Relaxed point defects in Gd3Ni2 (R-3)

Each is one defect in a periodic cell, named by the atoms that it adds and removes. Nearby atoms may have rearranged, and its site needn't be the most stable one. Unless it was free, the lattice is the bulk crystal's, which may come from another functional.

One interstitial H atom (Gd9HNi6, net moment 68.7 μB), relaxed in r2SCAN with the lattice free:
16
Lattice="4.2982 2.4816 -10.6379 -4.2981 2.4816 -10.6379 0 0 15.9568" pbc="T T T"
Ni -0.766 2.336 -9.626
Gd 2.169 2.352 -9.166
Gd -0.932 3.071 -6.782
Ni 1.616 1.841 -6.322
Ni -1.92 2.012 -4.307
Gd 1.193 3.226 -3.847
Gd -1.201 1.788 -1.463
Ni 1.912 3.003 -1.004
H -0.004 0.026 0.004
Ni -1.624 3.173 1.012
Gd 0.924 1.943 1.472
Gd -2.177 2.662 3.856
Ni 0.758 2.678 4.315
Gd -0.004 0.026 4.646
Gd -0.004 0.026 7.983
Gd -0.004 0.026 11.319
